Relaxed crystal structures

TlSr3Fe2O8 (Pmm2), relaxed in r2SCAN:
{"group": "Pmm2", "cell": {"a": 3.778, "b": 12.772, "c": 3.776}, "sites": [["Tl", "1a", 0, 0, 0], ["Sr", "1d", 0.5, 0.5, 0.4418], ["Sr", "2h", 0.5, 0.1958, 0.444], ["Fe", "2g", 0, 0.3485, 0.9422], ["O", "1b", 0, 0.5, 0.9415], ["O", "1c", 0.5, 0, 0.372], ["O", "2g", 0, 0.1638, 0.9301], ["O", "2g", 0, 0.3374, 0.4419], ["O", "2h", 0.5, 0.3417, 0.9429]]}

Sr3Fe2O8 (R-3m), relaxed in r2SCAN:
{"group": "R-3m", "cell": {"a": 5.413, "c": 20.867}, "sites": [["Sr", "3a", 0, 0, 0], ["Sr", "6c", 0, 0, 0.2051], ["Fe", "6c", 0, 0, 0.4037], ["O", "6c", 0, 0, 0.3206], ["O", "18h", 0.8343, 0.1657, 0.4359]]}

SrFe2O4 (Cmcm), relaxed in r2SCAN:
{"group": "Cmcm", "cell": {"a": 3.124, "b": 10.049, "c": 10.142}, "sites": [["Sr", "4c", 0, 0.3908, 0.25], ["Fe", "8f", 0, 0.137, 0.0708], ["O", "4c", 0, 0.0783, 0.25], ["O", "4b", 0, 0.5, 0], ["O", "8f", 0, 0.2358, 0.6017]]}

TlSrFe4O7 (R3m), relaxed in r2SCAN:
{"group": "R3m", "cell": {"a": 6.443, "c": 16.003}, "sites": [["Tl", "3a", 0, 0, 0], ["Sr", "3a", 0, 0, 0.2296], ["Fe", "3a", 0, 0, 0.5964], ["Fe", "9b", 0.1818, 0.8182, 0.4288], ["O", "3a", 0, 0, 0.4741], ["O", "9b", 0.1702, 0.8298, 0.7957], ["O", "9b", 0.1833, 0.8167, 0.313]]}

Fe5O8 (C2/m), relaxed in r2SCAN:
{"group": "C2/m", "cell": {"a": 12.482, "b": 3.028, "c": 9.565, "beta": 126.41}, "sites": [["Fe", "2a", 0, 0, 0], ["Fe", "4i", 0.5379, 0, 0.7216], ["Fe", "4i", 0.2367, 0, 0.6395], ["O", "4i", 0.5596, 0, 0.9263], ["O", "4i", 0.8436, 0, 0.7885], ["O", "4i", 0.3552, 0, 0.537], ["O", "4i", 0.1133, 0, 0.6951]]}

Tl5Fe3O7 (P1), relaxed in r2SCAN:
{"group": "P1", "cell": {"a": 6.294, "b": 6.348, "c": 8.751, "alpha": 100.97, "beta": 92.02, "gamma": 118.31}, "sites": [["Tl", "1a", 0, 0, 0], ["Tl", "1a", 0.1123, 0.1214, 0.4699], ["Tl", "1a", 0.295, 0.5757, 0.8373], ["Tl", "1a", 0.63, 0.2078, 0.8321], ["Tl", "1a", 0.7951, 0.5233, 0.5438], ["Fe", "1a", 0.0531, 0.5419, 0.2195], ["Fe", "1a", 0.5429, 0.5361, 0.2035], ["Fe", "1a", 0.5604, 0.0468, 0.2278], ["O", "1a", 0.0058, 0.4139, 0.0097], ["O", "1a", 0.3938, 0.7345, 0.2856], ["O", "1a", 0.4302, 0.2573, 0.2929], ["O", "1a", 0.4776, 0.4233, 0.992], ["O", "1a", 0.5588, 0.9595, 0.0189], ["O", "1a", 0.8797, 0.7102, 0.2715], ["O", "1a", 0.8967, 0.2716, 0.325]]}

TlFeO2 (P1), relaxed in r2SCAN:
{"group": "P1", "cell": {"a": 6.312, "b": 6.418, "c": 7.202, "alpha": 74.29, "beta": 80.91, "gamma": 90.46}, "sites": [["Tl", "1a", 0.929, 0.343, 0.285], ["Tl", "1a", 0.4473, 0.5152, 0.0656], ["Tl", "1a", 0.4508, 0.1525, 0.6425], ["Tl", "1a", 0.6425, 0.7144, 0.5048], ["Fe", "1a", 0.1757, 0.9913, 0.0885], ["Fe", "1a", 0.6789, 1.0141, 0.0531], ["Fe", "1a", -0.0055, 0.3603, 0.7535], ["Fe", "1a", -0.0009, 0.8589, 0.7414], ["O", "1a", 0.1966, 0.2771, -0.0796], ["O", "1a", 0.7192, 0.2963, -0.1056], ["O", "1a", 0.2055, 0.8331, -0.0958], ["O", "1a", 0.7247, 0.8367, -0.1135], ["O", "1a", 0.8868, 0.9727, 0.228], ["O", "1a", 0.4135, 0.9613, 0.2053], ["O", "1a", 0.0463, 0.161, 0.5937], ["O", "1a", 0.0168, 0.6459, 0.6151]]}

Tl2Fe5O9 (P-3m1), relaxed in r2SCAN:
{"group": "P-3m1", "cell": {"a": 5.867, "c": 7.224}, "sites": [["Tl", "2d", "1/3", "2/3", 0.4316], ["Fe", "3e", 0.5, 0, 0], ["Fe", "2c", 0, 0, 0.2487], ["O", "1b", 0, 0, 0.5], ["O", "2d", "1/3", "2/3", 0.8697], ["O", "6i", 0.172, 0.828, 0.1568]]}

Tl3Fe5O9 (C2), relaxed in r2SCAN:
{"group": "C2", "cell": {"a": 10.984, "b": 5.852, "c": 7.287, "beta": 93.8}, "sites": [["Tl", "2a", 0, 0, 0], ["Tl", "4c", 0.2499, 0.2453, 0.8911], ["Fe", "2b", 0, 0.0076, 0.5], ["Fe", "4c", 0.0074, 0.4906, 0.2561], ["Fe", "4c", 0.2293, 0.7321, 0.548], ["O", "2a", 0, 0.4915, 0], ["O", "4c", 0.068, 0.2264, 0.6721], ["O", "4c", 0.0812, 0.7389, 0.6652], ["O", "4c", 0.1653, 0.9756, 0.3701], ["O", "4c", 0.1716, 0.4903, 0.3481]]}

Tl2Fe4O7 (Cm), relaxed in r2SCAN:
{"group": "Cm", "cell": {"a": 11.303, "b": 6.483, "c": 6.505, "beta": 124.43}, "sites": [["Tl", "2a", 0, 0, 0], ["Tl", "2a", 0.2479, 0, 0.7205], ["Fe", "2a", 0.6182, 0, 0.3734], ["Fe", "2a", 0.6247, 0, 0.8676], ["Fe", "4b", 0.3796, 0.2444, 0.3873], ["O", "2a", 0.2725, 0, 0.3038], ["O", "2a", 0.7284, 0, 0.7225], ["O", "2a", 0.7501, 0, 0.2515], ["O", "4b", 0.0037, 0.2781, 0.7274], ["O", "4b", 0.4975, 0.2217, 0.2799]]}

Tl3Fe5O9 (P-1), relaxed in r2SCAN:
{"group": "P-1", "cell": {"a": 5.266, "b": 5.97, "c": 7.199, "alpha": 93.74, "beta": 91.04, "gamma": 90.69}, "sites": [["Tl", "1a", 0, 0, 0], ["Tl", "2i", 0.4981, 0.2554, 0.9035], ["Fe", "1b", 0, 0, 0.5], ["Fe", "2i", 0.0006, 0.488, 0.2612], ["Fe", "2i", 0.4927, 0.7495, 0.5355], ["O", "1c", 0, 0.5, 0], ["O", "2i", 0.1722, 0.2582, 0.6469], ["O", "2i", 0.1693, 0.7677, 0.6673], ["O", "2i", 0.3253, 0.9807, 0.3592], ["O", "2i", 0.3437, 0.4977, 0.3435]]}

Tl3Fe5O9 (P-1), relaxed in r2SCAN:
{"group": "P-1", "cell": {"a": 3.188, "b": 7.445, "c": 10.531, "alpha": 81.88, "beta": 82.56, "gamma": 79.18}, "sites": [["Tl", "1a", 0, 0, 0], ["Tl", "2i", 0.474, 0.1311, 0.2647], ["Fe", "1e", 0.5, 0.5, 0], ["Fe", "2i", 0.1478, 0.7593, 0.4683], ["Fe", "2i", 0.1546, 0.4432, 0.7625], ["O", "1b", 0, 0, 0.5], ["O", "2i", 0.0019, 0.6292, 0.9038], ["O", "2i", 0.1366, 0.6522, 0.6385], ["O", "2i", 0.2897, 0.2826, 0.6189], ["O", "2i", 0.3391, 0.6517, 0.1548]]}
